Relaxed structures: P63/mmc Mg(0001) on P63/mmc Ti2AlN(0001)

12 cells of Mg(0001) on 13 of Ti2AlN(0001), with [1-100] along [7-5-20]; the film is strained by −1.4% and −1.4% in the plane and +0.8% along its normal. The learned potential PET-MAD placed the film on the substrate, for up to three pairs of terminations. DFT then relaxed up to 6 Å on each side of the interface, with the rest of the substrate held and the rest of the film rigid, and the same atoms of each slab alone.

The interface (Al26Mg60N26Ti52), relaxed in r2SCAN+rVV10:
164
Lattice="-2.9751 10.3062 0 -7.4378 -7.7296 0 0 0 38.4" pbc="T T F"
Al -7.437 -6.015 7.081
Al -5.949 -3.438 7.081
Al -7.437 -0.862 7.081
Al -4.462 -0.862 7.081
Al -1.486 -0.862 7.081
Al -8.924 1.715 7.081
Al -5.949 1.715 7.081
Al -2.974 1.715 7.081
Al -7.437 4.291 7.081
Al -4.462 4.291 7.081
Al -1.486 4.291 7.081
Al -5.949 6.868 7.081
Al -2.974 6.868 7.081
Ti -7.438 -4.295 9.308
Ti -4.463 -4.295 9.308
Ti -8.926 -1.719 9.308
Ti -5.951 -1.719 9.308
Ti -2.975 -1.719 9.308
Ti -7.438 0.858 9.308
Ti -4.463 0.858 9.308
Ti -1.488 0.858 9.308
Ti -8.926 3.434 9.308
Ti -5.951 3.434 9.308
Ti -2.975 3.434 9.308
Ti -4.463 6.011 9.308
Ti -2.975 8.588 9.308
N -5.951 -5.152 10.48
N -7.439 -2.576 10.48
N -4.464 -2.576 10.48
N -8.927 0.001 10.48
N -5.951 0.001 10.48
N -2.976 0.001 10.48
N -0.001 0.001 10.48
N -7.439 2.577 10.48
N -4.464 2.577 10.48
N -1.489 2.577 10.48
N -5.951 5.154 10.48
N -2.976 5.154 10.48
N -4.464 7.73 10.48
Ti -7.439 -6.012 11.641
Ti -5.951 -3.435 11.641
Ti -7.439 -0.859 11.641
Ti -4.464 -0.859 11.641
Ti -1.488 -0.859 11.641
Ti -8.926 1.718 11.641
Ti -5.951 1.718 11.641
Ti -2.976 1.718 11.641
Ti -7.439 4.294 11.641
Ti -4.464 4.294 11.641
Ti -1.488 4.294 11.641
Ti -5.951 6.871 11.641
Ti -2.976 6.871 11.641
Al -7.438 -4.294 13.847
Al -4.463 -4.294 13.847
Al -8.925 -1.718 13.847
Al -5.95 -1.718 13.847
Al -2.975 -1.718 13.847
Al -7.438 0.859 13.847
Al -4.463 0.859 13.847
Al -1.488 0.859 13.847
Al -8.925 3.435 13.847
Al -5.95 3.435 13.847
Al -2.975 3.435 13.847
Al -4.463 6.012 13.847
Al -2.975 8.589 13.847
Ti -7.438 -6.024 16.09
Ti -5.95 -3.434 16.079
Ti -7.447 -0.852 16.087
Ti -4.469 -0.86 16.084
Ti -1.49 -0.865 16.095
Ti -8.926 1.726 16.095
Ti -5.955 1.729 16.086
Ti -2.981 1.704 16.087
Ti -7.432 4.305 16.086
Ti -4.448 4.294 16.087
Ti -1.483 4.287 16.087
Ti -5.938 6.876 16.087
Ti -2.964 6.872 16.096
N -5.938 -5.142 17.238
N -7.44 -2.587 17.238
N -4.471 -2.567 17.237
N -5.981 0.004 17.244
N -1.473 2.545 17.249
N -5.927 5.182 17.249
N -7.437 -7.727 17.274
N -8.923 0.009 17.274
N -3.001 -0.016 17.264
N -7.433 2.614 17.264
N -4.461 2.572 17.267
N -2.947 5.134 17.265
N -4.453 7.73 17.272
Ti -7.422 -4.326 18.383
Ti -4.439 -4.256 18.386
Ti -8.903 -1.726 18.41
Ti -5.99 -1.714 18.382
Ti -2.988 -1.736 18.41
Ti -4.527 0.843 18.385
Ti -1.524 0.806 18.408
Ti -7.459 0.921 18.399
Ti -2.939 3.376 18.384
Ti -8.926 3.468 18.412
Ti -5.921 3.498 18.376
Ti -4.396 6.009 18.401
Ti -2.969 8.595 18.424
Mg -5.443 -5.217 20.919
Mg -7.706 -2.924 20.911
Mg -4.607 -2.071 20.91
Mg -1.619 -1.145 20.938
Mg -6.855 -0.143 20.947
Mg -0.812 1.877 20.942
Mg -9.118 2.04 20.941
Mg -2.598 6.949 20.943
Mg -3.631 1.04 21.013
Mg -6.229 2.757 21.03
Mg -3.412 4.122 21.021
Mg -5.632 6.098 20.95
Mg -6.621 -6.426 23.546
Mg -5.906 -3.401 23.499
Mg -2.928 -2.502 23.543
Mg -8.177 -1.277 23.544
Mg -5.142 -0.379 23.53
Mg -1.457 3.476 23.534
Mg -6.656 4.747 23.541
Mg -2.125 0.486 23.581
Mg -7.42 1.701 23.584
Mg -4.42 2.621 23.585
Mg -3.721 5.664 23.589
Mg -2.935 8.627 23.57
Mg -5.414 -5.115 26.129
Mg -7.646 -2.968 26.129
Mg -4.67 -2.109 26.129
Mg -1.695 -1.25 26.129
Mg -6.902 0.038 26.129
Mg -3.927 0.897 26.129
Mg -0.952 1.756 26.129
Mg -9.133 2.185 26.129
Mg -6.158 3.044 26.129
Mg -3.183 3.903 26.129
Mg -5.414 6.05 26.129
Mg -2.439 6.909 26.129
Mg -6.652 -6.403 28.742
Mg -5.908 -3.397 28.742
Mg -2.933 -2.538 28.742
Mg -8.139 -1.25 28.742
Mg -5.164 -0.391 28.742
Mg -2.189 0.467 28.742
Mg -7.395 1.756 28.742
Mg -4.42 2.615 28.742
Mg -1.445 3.473 28.742
Mg -6.652 4.762 28.742
Mg -3.676 5.621 28.742
Mg -2.933 8.627 28.742
Mg -5.414 -5.115 31.376
Mg -7.645 -2.968 31.376
Mg -4.67 -2.109 31.376
Mg -1.695 -1.25 31.376
Mg -6.901 0.038 31.376
Mg -3.926 0.897 31.376
Mg -0.951 1.756 31.376
Mg -9.133 2.185 31.376
Mg -6.157 3.044 31.376
Mg -3.182 3.903 31.376
Mg -5.414 6.05 31.376
Mg -2.438 6.909 31.376

The strained slab of P63/mmc Mg(0001) alone (Mg60), relaxed in r2SCAN+rVV10:
60
Lattice="-2.9751 10.3062 0 -7.4378 -7.7296 0 0 0 24" pbc="T T F"
Mg -5.422 -5.105 6.754
Mg -7.653 -2.957 6.754
Mg -4.677 -2.1 6.753
Mg -1.702 -1.24 6.759
Mg -6.91 0.049 6.759
Mg -3.932 0.906 6.762
Mg -0.959 1.765 6.759
Mg -9.141 2.194 6.759
Mg -6.167 3.054 6.764
Mg -3.19 3.915 6.763
Mg -5.422 6.062 6.76
Mg -2.447 6.919 6.758
Mg -6.656 -6.393 9.393
Mg -5.914 -3.386 9.39
Mg -2.939 -2.526 9.393
Mg -8.147 -1.24 9.393
Mg -5.173 -0.381 9.392
Mg -2.195 0.478 9.394
Mg -7.402 1.766 9.394
Mg -4.426 2.625 9.396
Mg -1.449 3.482 9.393
Mg -6.657 4.775 9.394
Mg -3.682 5.631 9.393
Mg -2.939 8.637 9.395
Mg -5.419 -5.105 11.999
Mg -7.65 -2.957 11.999
Mg -4.675 -2.099 11.999
Mg -1.7 -1.24 11.999
Mg -6.906 0.049 11.999
Mg -3.931 0.907 11.999
Mg -0.956 1.766 11.999
Mg -9.138 2.196 11.999
Mg -6.162 3.054 11.999
Mg -3.187 3.913 11.999
Mg -5.419 6.06 11.999
Mg -2.444 6.919 11.999
Mg -6.656 -6.393 14.612
Mg -5.912 -3.387 14.612
Mg -2.937 -2.528 14.612
Mg -8.143 -1.24 14.612
Mg -5.168 -0.381 14.612
Mg -2.193 0.478 14.612
Mg -7.4 1.766 14.612
Mg -4.425 2.625 14.612
Mg -1.45 3.484 14.612
Mg -6.656 4.772 14.612
Mg -3.681 5.631 14.612
Mg -2.937 8.637 14.612
Mg -5.418 -5.105 17.247
Mg -7.649 -2.957 17.247
Mg -4.674 -2.099 17.247
Mg -1.699 -1.24 17.247
Mg -6.906 0.048 17.247
Mg -3.93 0.907 17.247
Mg -0.955 1.766 17.247
Mg -9.137 2.196 17.247
Mg -6.162 3.054 17.247
Mg -3.187 3.913 17.247
Mg -5.418 6.06 17.247
Mg -2.443 6.919 17.247

The interface (Al26Mg60N26Ti52), relaxed in r2SCAN+rVV10:
164
Lattice="-2.9751 10.3062 0 -7.4378 -7.7296 0 0 0 38.4" pbc="T T F"
Ti -7.437 -6.016 7.132
Ti -5.949 -3.439 7.132
Ti -7.437 -0.863 7.132
Ti -4.462 -0.863 7.132
Ti -1.487 -0.863 7.132
Ti -8.925 1.714 7.132
Ti -5.949 1.714 7.132
Ti -2.974 1.714 7.132
Ti -7.437 4.29 7.132
Ti -4.462 4.29 7.132
Ti -1.487 4.29 7.132
Ti -5.949 6.867 7.132
Ti -2.974 6.867 7.132
N -5.95 -5.152 8.289
N -7.438 -2.576 8.289
N -4.463 -2.576 8.289
N -8.925 0.001 8.289
N -5.95 0.001 8.289
N -2.975 0.001 8.289
N 0 0.001 8.289
N -7.438 2.577 8.289
N -4.463 2.577 8.289
N -1.488 2.577 8.289
N -5.95 5.154 8.289
N -2.975 5.154 8.289
N -4.463 7.73 8.289
Ti -7.436 -4.296 9.442
Ti -4.461 -4.296 9.442
Ti -8.924 -1.719 9.442
Ti -5.949 -1.719 9.442
Ti -2.974 -1.719 9.442
Ti -7.436 0.857 9.442
Ti -4.461 0.857 9.442
Ti -1.486 0.857 9.442
Ti -8.924 3.434 9.442
Ti -5.949 3.434 9.442
Ti -2.974 3.434 9.442
Ti -4.461 6.01 9.442
Ti -2.974 8.587 9.442
Al -7.438 -6.012 11.663
Al -5.95 -3.435 11.663
Al -7.438 -0.859 11.663
Al -4.463 -0.859 11.663
Al -1.488 -0.859 11.663
Al -8.925 1.718 11.663
Al -5.95 1.718 11.663
Al -2.975 1.718 11.663
Al -7.438 4.294 11.663
Al -4.463 4.294 11.663
Al -1.488 4.294 11.663
Al -5.95 6.871 11.663
Al -2.975 6.871 11.663
Ti -7.43 -4.291 13.882
Ti -4.452 -4.287 13.885
Ti -8.92 -1.72 13.885
Ti -5.945 -1.715 13.889
Ti -2.972 -1.711 13.886
Ti -7.435 0.857 13.883
Ti -4.465 0.864 13.888
Ti -1.487 0.866 13.879
Ti -8.918 3.44 13.875
Ti -5.946 3.44 13.884
Ti -2.972 3.438 13.885
Ti -4.457 6.016 13.885
Ti -2.972 8.59 13.877
N -5.938 -5.151 15.044
N -8.926 -0.009 15.046
N 0 0.003 15.038
N -7.441 2.573 15.046
N -1.485 2.577 15.049
N -7.429 -2.583 15.054
N -4.454 -2.569 15.056
N -5.956 -0.003 15.056
N -2.982 0.01 15.05
N -4.471 2.577 15.057
N -2.971 5.15 15.056
N -5.944 5.16 15.056
N -4.461 7.739 15.052
Ti -7.424 -6.014 16.206
Ti -5.931 -3.441 16.229
Ti -7.443 -0.879 16.236
Ti -4.471 -0.851 16.238
Ti -1.493 -0.839 16.213
Ti -8.938 1.704 16.207
Ti -5.972 1.706 16.235
Ti -2.983 1.725 16.227
Ti -7.431 4.287 16.217
Ti -4.462 4.291 16.225
Ti -1.476 4.282 16.228
Ti -5.94 6.884 16.237
Ti -2.978 6.868 16.219
Al -4.365 -4.365 18.44
Al -7.293 -4.322 18.418
Al -8.995 -1.737 18.441
Al -5.933 -1.744 18.45
Al -2.985 -1.592 18.443
Al -7.583 0.76 18.432
Al -4.49 0.895 18.442
Al -1.442 1.011 18.405
Al -8.871 3.346 18.377
Al -5.911 3.361 18.435
Al -4.481 5.988 18.449
Al -3.103 8.61 18.404
Al -2.932 3.493 18.452
Mg -5.53 -3.553 20.882
Mg -7.538 -1.327 20.869
Mg -4.549 -0.663 20.874
Mg -6.718 1.735 20.898
Mg -3.846 2.356 20.891
Mg -1.049 3.232 20.911
Mg -6.149 4.658 20.907
Mg -3.075 5.418 20.882
Mg -5.298 7.452 20.873
Mg -1.586 0.021 20.956
Mg -9.609 0.75 20.971
Mg -9.179 3.812 21.056
Mg -6.604 -4.851 23.542
Mg -8.803 -2.699 23.482
Mg -5.834 -1.862 23.509
Mg -2.855 -1.054 23.523
Mg -8.027 0.302 23.524
Mg -5.058 1.125 23.497
Mg -2.1 1.96 23.501
Mg -10.291 2.417 23.548
Mg -7.319 3.293 23.515
Mg -4.33 4.133 23.477
Mg -6.601 6.28 23.497
Mg -3.594 7.142 23.487
Mg -8.306 -4.446 26.09
Mg -5.331 -3.587 26.09
Mg -7.562 -1.44 26.09
Mg -4.587 -0.581 26.09
Mg -1.612 0.277 26.09
Mg -9.793 0.707 26.09
Mg -6.818 1.566 26.09
Mg -3.843 2.425 26.09
Mg -9.05 3.713 26.09
Mg -6.075 4.572 26.09
Mg -3.099 5.431 26.09
Mg -5.331 7.578 26.09
Mg -6.568 -4.876 28.703
Mg -8.799 -2.729 28.703
Mg -5.824 -1.87 28.703
Mg -2.849 -1.011 28.703
Mg -8.056 0.277 28.703
Mg -5.08 1.136 28.703
Mg -2.105 1.995 28.703
Mg -10.287 2.424 28.703
Mg -7.312 3.283 28.703
Mg -4.337 4.142 28.703
Mg -6.568 6.289 28.703
Mg -3.593 7.148 28.703
Mg -8.305 -4.446 31.337
Mg -5.33 -3.587 31.337
Mg -7.561 -1.44 31.337
Mg -4.586 -0.581 31.337
Mg -1.611 0.277 31.337
Mg -9.793 0.707 31.337
Mg -6.818 1.566 31.337
Mg -3.843 2.425 31.337
Mg -9.049 3.713 31.337
Mg -6.074 4.572 31.337
Mg -3.099 5.43 31.337
Mg -5.33 7.578 31.337
